Relaxed structures from a DFT study of Ru(EtCp)2 adsorbed on Ru(10-11)

They can include metastable forms and reference structures, such as a clean host or a free molecule. Learned potentials proposed many of the starting structures, and made any amorphous part.

A slab (C14H18Ru97), relaxed in rev-vdW-DF2 with the first 48 atoms held:
129
Lattice="12.7002 0 0 -2.2867 12.4927 0 0 0 27.5" pbc="T T F"
Ru -0.196 1.928 6
Ru 6.154 1.928 6
Ru 1.54 4.01 6
Ru 7.89 4.01 6
Ru 3.275 6.092 6
Ru 9.625 6.092 6
Ru -1.339 8.174 6
Ru 5.011 8.174 6
Ru 0.396 10.256 6
Ru 6.746 10.256 6
Ru 2.132 12.338 6
Ru 8.482 12.338 6
Ru 2.401 1.528 6.343
Ru 8.751 1.528 6.343
Ru 4.136 3.61 6.343
Ru 10.486 3.61 6.343
Ru -0.478 5.692 6.343
Ru 5.872 5.692 6.343
Ru 1.257 7.774 6.343
Ru 7.607 7.774 6.343
Ru 2.993 9.856 6.343
Ru 9.343 9.856 6.343
Ru -1.622 11.938 6.343
Ru 4.728 11.938 6.343
Ru 4.419 1.61 8.058
Ru 10.769 1.61 8.058
Ru -0.196 3.692 8.058
Ru 6.154 3.692 8.058
Ru 1.54 5.774 8.058
Ru 7.89 5.774 8.058
Ru 3.275 7.856 8.058
Ru 9.625 7.856 8.058
Ru -1.339 9.939 8.058
Ru 5.011 9.939 8.058
Ru 0.396 12.021 8.058
Ru 6.746 12.021 8.058
Ru 0.665 1.21 8.401
Ru 7.015 1.21 8.401
Ru 2.401 3.292 8.401
Ru 8.751 3.292 8.401
Ru 4.136 5.374 8.401
Ru 10.486 5.374 8.401
Ru -0.478 7.456 8.401
Ru 5.872 7.456 8.401
Ru 1.257 9.539 8.401
Ru 7.607 9.539 8.401
Ru 2.993 11.621 8.401
Ru 9.343 11.621 8.401
Ru 6.149 5.466 10.148
Ru 7.886 7.549 10.139
Ru 9.616 9.623 10.141
Ru -1.35 11.707 10.149
Ru 2.68 1.297 10.152
Ru 9.024 1.297 10.154
Ru 4.414 3.377 10.152
Ru 10.758 3.385 10.157
Ru -0.209 5.467 10.174
Ru 1.527 7.548 10.158
Ru 3.269 9.63 10.154
Ru 5.005 11.708 10.152
Ru 5.277 0.894 10.482
Ru 11.623 0.908 10.476
Ru 0.654 2.987 10.479
Ru 7.009 2.98 10.481
Ru 2.387 5.065 10.479
Ru 8.747 5.072 10.495
Ru 4.12 7.142 10.477
Ru 10.469 7.153 10.486
Ru -0.494 9.224 10.495
Ru 5.868 9.22 10.478
Ru 1.251 11.308 10.481
Ru 7.608 11.307 10.478
Ru 0.967 0.966 12.14
Ru 7.318 0.953 12.147
Ru 2.715 3.031 12.137
Ru 9.04 3.029 12.145
Ru 4.431 5.121 12.141
Ru 6.166 7.202 12.141
Ru 1.569 9.301 12.144
Ru 7.896 9.299 12.137
Ru 3.301 11.37 12.147
Ru 9.646 11.377 12.141
Ru 10.796 5.09 12.184
Ru -0.144 7.206 12.179
Ru 3.538 0.58 12.43
Ru 9.892 0.572 12.426
Ru 11.624 2.626 12.425
Ru 5.274 2.662 12.429
Ru 0.7 4.712 12.442
Ru 6.979 4.728 12.419
Ru 2.43 6.832 12.425
Ru 4.139 8.907 12.426
Ru -0.474 11.023 12.421
Ru 5.873 10.985 12.428
Ru 8.72 6.804 12.488
Ru 10.495 8.938 12.495
C 10.296 6.332 14.092
C 11.239 7.489 14.11
H 10.674 5.261 14.192
H -0.341 7.338 14.211
C 9.05 6.78 14.786
C 10.534 8.608 14.805
H 0.653 5.036 14.857
H 7.789 9.644 14.987
H 8.238 6.126 15.094
H -1.702 9.535 15.136
H 1.341 3.434 15.26
C 9.237 8.14 15.255
C 0.959 4.368 15.695
H 6.473 7.66 15.695
C 8.169 9.018 15.825
H 11.691 3.549 16.079
H 1.796 4.868 16.206
Ru 10.738 6.893 16.214
C 7 8.263 16.451
H 8.623 9.722 16.542
C -0.22 4.097 16.625
H 6.271 8.967 16.874
H 0.816 6.868 17.133
C -0.819 5.322 17.254
H 7.339 7.592 17.255
H 0.109 3.418 17.435
C -0.189 6.598 17.451
H 9.813 4.626 17.8
C 10.554 5.423 17.801
C -1.113 7.47 18.124
C 10.377 6.737 18.35
H -0.919 8.498 18.42
H 9.483 7.11 18.843

A slab (C14H18Ru97), relaxed in rev-vdW-DF2 with the first 48 atoms held:
129
Lattice="12.7002 0 0 -2.2867 12.4927 0 0 0 27.5" pbc="T T F"
Ru -0.196 1.928 6
Ru 6.154 1.928 6
Ru 1.54 4.01 6
Ru 7.89 4.01 6
Ru 3.275 6.092 6
Ru 9.625 6.092 6
Ru -1.339 8.174 6
Ru 5.011 8.174 6
Ru 0.396 10.256 6
Ru 6.746 10.256 6
Ru 2.132 12.338 6
Ru 8.482 12.338 6
Ru 2.401 1.528 6.343
Ru 8.751 1.528 6.343
Ru 4.136 3.61 6.343
Ru 10.486 3.61 6.343
Ru -0.478 5.692 6.343
Ru 5.872 5.692 6.343
Ru 1.257 7.774 6.343
Ru 7.607 7.774 6.343
Ru 2.993 9.856 6.343
Ru 9.343 9.856 6.343
Ru -1.622 11.938 6.343
Ru 4.728 11.938 6.343
Ru 4.419 1.61 8.058
Ru 10.769 1.61 8.058
Ru -0.196 3.692 8.058
Ru 6.154 3.692 8.058
Ru 1.54 5.774 8.058
Ru 7.89 5.774 8.058
Ru 3.275 7.856 8.058
Ru 9.625 7.856 8.058
Ru -1.339 9.939 8.058
Ru 5.011 9.939 8.058
Ru 0.396 12.021 8.058
Ru 6.746 12.021 8.058
Ru 0.665 1.21 8.401
Ru 7.015 1.21 8.401
Ru 2.401 3.292 8.401
Ru 8.751 3.292 8.401
Ru 4.136 5.374 8.401
Ru 10.486 5.374 8.401
Ru -0.478 7.456 8.401
Ru 5.872 7.456 8.401
Ru 1.257 9.539 8.401
Ru 7.607 9.539 8.401
Ru 2.993 11.621 8.401
Ru 9.343 11.621 8.401
Ru 2.672 1.302 10.148
Ru 9.024 1.303 10.147
Ru 1.527 7.546 10.146
Ru 4.408 3.381 10.15
Ru 10.764 3.381 10.151
Ru -0.203 5.459 10.151
Ru 6.146 5.462 10.155
Ru 7.884 7.544 10.152
Ru 3.265 9.63 10.162
Ru 9.617 9.628 10.155
Ru -1.346 11.71 10.154
Ru 5.002 11.711 10.168
Ru 5.275 0.887 10.486
Ru 11.62 0.895 10.48
Ru 0.658 2.98 10.479
Ru 7.008 2.987 10.478
Ru 2.396 5.065 10.479
Ru 8.745 5.063 10.481
Ru 10.478 7.144 10.481
Ru 4.128 7.156 10.49
Ru -0.493 9.225 10.479
Ru 5.854 9.234 10.501
Ru 1.262 11.309 10.486
Ru 7.588 11.308 10.492
Ru 0.96 0.964 12.146
Ru 7.327 1.004 12.128
Ru 2.697 3.049 12.146
Ru 9.055 3.05 12.143
Ru 10.789 5.122 12.146
Ru -0.185 7.201 12.144
Ru 6.19 7.191 12.144
Ru 1.52 9.265 12.123
Ru 7.923 9.274 12.145
Ru 4.439 5.123 12.15
Ru 3.284 11.376 12.195
Ru 9.643 11.369 12.151
Ru 3.522 0.599 12.421
Ru 9.903 0.608 12.415
Ru 5.266 2.669 12.426
Ru 11.623 2.665 12.428
Ru 0.655 4.744 12.428
Ru 7.006 4.74 12.433
Ru 2.369 6.805 12.415
Ru 8.747 6.823 12.43
Ru 10.479 8.911 12.431
Ru -0.49 10.995 12.43
Ru 4.138 8.842 12.457
Ru 5.932 11 12.471
H 3.197 11.414 14.12
C 4.107 10.686 14.19
H 2.992 8.747 14.721
C 3.933 9.3 14.721
C 5.401 11.162 14.761
H 5.731 12.2 14.787
H 0.802 10.184 15.191
H -0.625 11.251 15.162
H 6.007 7.061 15.269
H 3.576 6.552 15.439
H 3.663 0.168 15.487
C 5.103 8.948 15.502
C 5.972 10.079 15.528
C 0.193 10.873 15.8
C 5.402 7.584 16.039
H 6.946 10.113 16.013
C 1.027 12.036 16.331
C 4.164 6.747 16.352
Ru 4.046 10.673 16.41
H -0.272 10.289 16.61
H 4.452 5.769 16.763
H 2.673 0.209 16.939
H 6.049 7.681 16.926
H 5.793 0.968 17.101
H 3.514 7.253 17.082
C 2.208 11.627 17.164
C 3.348 12.448 17.468
H 1.74 9.513 17.788
C 2.414 10.366 17.826
C 4.239 11.71 18.315
C 3.659 10.416 18.534
H 5.183 12.068 18.719
H 4.086 9.616 19.133

A slab (C14H18Ru97), relaxed in rev-vdW-DF2 with the first 48 atoms held:
129
Lattice="12.7002 0 0 -2.2867 12.4927 0 0 0 27.5" pbc="T T F"
Ru -0.196 1.928 6
Ru 6.154 1.928 6
Ru 1.54 4.01 6
Ru 7.89 4.01 6
Ru 3.275 6.092 6
Ru 9.625 6.092 6
Ru -1.339 8.174 6
Ru 5.011 8.174 6
Ru 0.396 10.256 6
Ru 6.746 10.256 6
Ru 2.132 12.338 6
Ru 8.482 12.338 6
Ru 2.401 1.528 6.343
Ru 8.751 1.528 6.343
Ru 4.136 3.61 6.343
Ru 10.486 3.61 6.343
Ru -0.478 5.692 6.343
Ru 5.872 5.692 6.343
Ru 1.257 7.774 6.343
Ru 7.607 7.774 6.343
Ru 2.993 9.856 6.343
Ru 9.343 9.856 6.343
Ru -1.622 11.938 6.343
Ru 4.728 11.938 6.343
Ru 4.419 1.61 8.058
Ru 10.769 1.61 8.058
Ru -0.196 3.692 8.058
Ru 6.154 3.692 8.058
Ru 1.54 5.774 8.058
Ru 7.89 5.774 8.058
Ru 3.275 7.856 8.058
Ru 9.625 7.856 8.058
Ru -1.339 9.939 8.058
Ru 5.011 9.939 8.058
Ru 0.396 12.021 8.058
Ru 6.746 12.021 8.058
Ru 0.665 1.21 8.401
Ru 7.015 1.21 8.401
Ru 2.401 3.292 8.401
Ru 8.751 3.292 8.401
Ru 4.136 5.374 8.401
Ru 10.486 5.374 8.401
Ru -0.478 7.456 8.401
Ru 5.872 7.456 8.401
Ru 1.257 9.539 8.401
Ru 7.607 9.539 8.401
Ru 2.993 11.621 8.401
Ru 9.343 11.621 8.401
Ru 2.678 1.302 10.14
Ru 4.408 3.378 10.14
Ru 6.143 5.46 10.149
Ru -1.345 11.713 10.149
Ru 9.022 1.302 10.157
Ru 10.762 3.383 10.155
Ru -0.203 5.462 10.152
Ru 1.53 7.544 10.154
Ru 7.888 7.544 10.153
Ru 3.265 9.63 10.159
Ru 9.62 9.622 10.152
Ru 4.995 11.716 10.167
Ru 5.26 0.909 10.484
Ru 11.613 0.896 10.477
Ru 0.66 2.974 10.478
Ru 6.999 2.977 10.495
Ru 2.4 5.061 10.479
Ru 8.744 5.062 10.482
Ru 10.483 7.141 10.482
Ru 4.129 7.154 10.477
Ru -0.485 9.227 10.481
Ru 5.862 9.234 10.478
Ru 1.252 11.318 10.495
Ru 7.592 11.311 10.477
Ru 0.959 0.955 12.141
Ru 2.689 3.052 12.138
Ru 9.063 3.053 12.145
Ru 4.439 5.132 12.143
Ru 10.793 5.123 12.147
Ru -0.176 7.199 12.147
Ru 6.175 7.211 12.139
Ru 1.548 9.274 12.144
Ru 7.916 9.281 12.142
Ru 9.638 11.368 12.14
Ru 7.351 0.954 12.181
Ru 3.304 11.337 12.18
Ru 9.922 0.579 12.427
Ru 11.632 2.66 12.426
Ru 0.665 4.738 12.428
Ru 7.019 4.776 12.42
Ru 2.396 6.817 12.426
Ru 8.745 6.827 12.43
Ru 4.137 8.873 12.43
Ru 10.479 8.908 12.43
Ru -0.514 10.974 12.42
Ru 5.905 10.96 12.433
Ru 3.509 0.56 12.493
Ru 5.289 2.693 12.492
C 5.077 0.087 14.078
C 6.039 1.23 14.075
H 7.162 1.048 14.178
H 3.164 11.507 14.18
C 3.857 0.556 14.807
C 5.373 2.357 14.797
H 2.354 3.092 15.046
H 5.869 3.27 15.118
H 0.746 12.414 15.13
C 4.08 1.909 15.277
H 3.548 9.556 15.447
H 5.729 10.901 15.416
H 5.005 8.541 15.454
C 3.026 2.783 15.878
H 4.083 4.687 15.861
C 4.436 9.278 16.041
Ru 5.598 0.63 16.182
C 5.306 10.492 16.357
H 2.402 2.181 16.559
C 3.563 4.029 16.575
H 6.182 10.173 16.949
H 8.392 0.771 17.015
H 2.739 4.609 17.013
H 4.084 8.779 16.957
C 4.604 11.592 17.102
C 7.42 0.412 17.35
H 4.266 3.766 17.38
H 2.612 10.706 17.667
C 3.292 11.554 17.691
C 6.455 1.168 18.099
C 5.313 0.328 18.313
H 6.577 2.19 18.449
H 4.408 0.597 18.852

A slab (C14H18Ru97), relaxed in rev-vdW-DF2 with the first 48 atoms held:
129
Lattice="12.7002 0 0 -2.2867 12.4927 0 0 0 27.5" pbc="T T F"
Ru -0.196 1.928 6
Ru 6.154 1.928 6
Ru 1.54 4.01 6
Ru 7.89 4.01 6
Ru 3.275 6.092 6
Ru 9.625 6.092 6
Ru -1.339 8.174 6
Ru 5.011 8.174 6
Ru 0.396 10.256 6
Ru 6.746 10.256 6
Ru 2.132 12.338 6
Ru 8.482 12.338 6
Ru 2.401 1.528 6.343
Ru 8.751 1.528 6.343
Ru 4.136 3.61 6.343
Ru 10.486 3.61 6.343
Ru -0.478 5.692 6.343
Ru 5.872 5.692 6.343
Ru 1.257 7.774 6.343
Ru 7.607 7.774 6.343
Ru 2.993 9.856 6.343
Ru 9.343 9.856 6.343
Ru -1.622 11.938 6.343
Ru 4.728 11.938 6.343
Ru 4.419 1.61 8.058
Ru 10.769 1.61 8.058
Ru -0.196 3.692 8.058
Ru 6.154 3.692 8.058
Ru 1.54 5.774 8.058
Ru 7.89 5.774 8.058
Ru 3.275 7.856 8.058
Ru 9.625 7.856 8.058
Ru -1.339 9.939 8.058
Ru 5.011 9.939 8.058
Ru 0.396 12.021 8.058
Ru 6.746 12.021 8.058
Ru 0.665 1.21 8.401
Ru 7.015 1.21 8.401
Ru 2.401 3.292 8.401
Ru 8.751 3.292 8.401
Ru 4.136 5.374 8.401
Ru 10.486 5.374 8.401
Ru -0.478 7.456 8.401
Ru 5.872 7.456 8.401
Ru 1.257 9.539 8.401
Ru 7.607 9.539 8.401
Ru 2.993 11.621 8.401
Ru 9.343 11.621 8.401
Ru 9.028 1.302 10.147
Ru 10.763 3.386 10.135
Ru -0.208 5.457 10.143
Ru 1.531 7.542 10.149
Ru 2.67 1.301 10.175
Ru 4.403 3.383 10.161
Ru 6.149 5.466 10.154
Ru 7.884 7.544 10.153
Ru 3.272 9.625 10.152
Ru 9.616 9.626 10.155
Ru -1.35 11.714 10.157
Ru 5.007 11.706 10.152
Ru 5.266 0.901 10.479
Ru 11.628 0.908 10.495
Ru 0.648 2.989 10.485
Ru 7 2.977 10.476
Ru 2.382 5.06 10.492
Ru 8.747 5.058 10.479
Ru 4.13 7.145 10.48
Ru 10.484 7.143 10.478
Ru -0.485 9.237 10.478
Ru 5.869 9.223 10.482
Ru 1.245 11.314 10.479
Ru 7.602 11.309 10.481
Ru 7.311 0.957 12.14
Ru 9.045 3.038 12.14
Ru 4.45 5.133 12.14
Ru 10.775 5.134 12.142
Ru -0.176 7.207 12.138
Ru 6.181 7.205 12.147
Ru 1.559 9.294 12.141
Ru 7.91 9.282 12.146
Ru 3.307 11.358 12.135
Ru 9.633 11.357 12.146
Ru 0.971 0.933 12.192
Ru 2.734 3.046 12.172
Ru 3.581 0.55 12.445
Ru 9.859 0.564 12.419
Ru 5.309 2.667 12.426
Ru 7.018 4.742 12.426
Ru 8.753 6.821 12.431
Ru 2.402 6.853 12.417
Ru 4.13 8.909 12.429
Ru 10.484 8.9 12.426
Ru -0.484 10.955 12.426
Ru 5.866 10.991 12.429
Ru 11.602 2.651 12.486
Ru 0.666 4.764 12.49
H 0.863 1.111 14.138
C 0.467 2.195 14.057
H 2.529 3.183 14.241
C 1.414 3.346 14.195
H 3.615 0.835 14.821
C 11.916 2.597 14.788
H 3.402 5.427 14.835
H 1.109 6.507 14.916
H 11.088 1.938 15.042
C 0.754 4.39 15.028
H 2.008 11.689 15.086
C -0.554 3.896 15.377
C 3.874 0.074 15.595
C 1.359 5.66 15.584
H -0.394 11.709 15.749
C 2.872 5.607 15.789
H 11.402 4.466 15.931
H 4.67 0.519 16.212
Ru 0.88 2.519 16.228
H 3.24 6.564 16.184
C 0.353 12.188 16.408
H 3.153 4.805 16.487
H 0.853 5.87 16.541
C 1.998 0.84 17.136
H 0.632 11.417 17.15
H 3.623 2.394 17.265
H 12.617 0.076 17.505
C 2.606 2.09 17.502
C 0.65 0.871 17.632
C 1.647 2.875 18.226
C 0.433 2.115 18.311
H 1.816 3.864 18.645
H 12.214 2.424 18.802
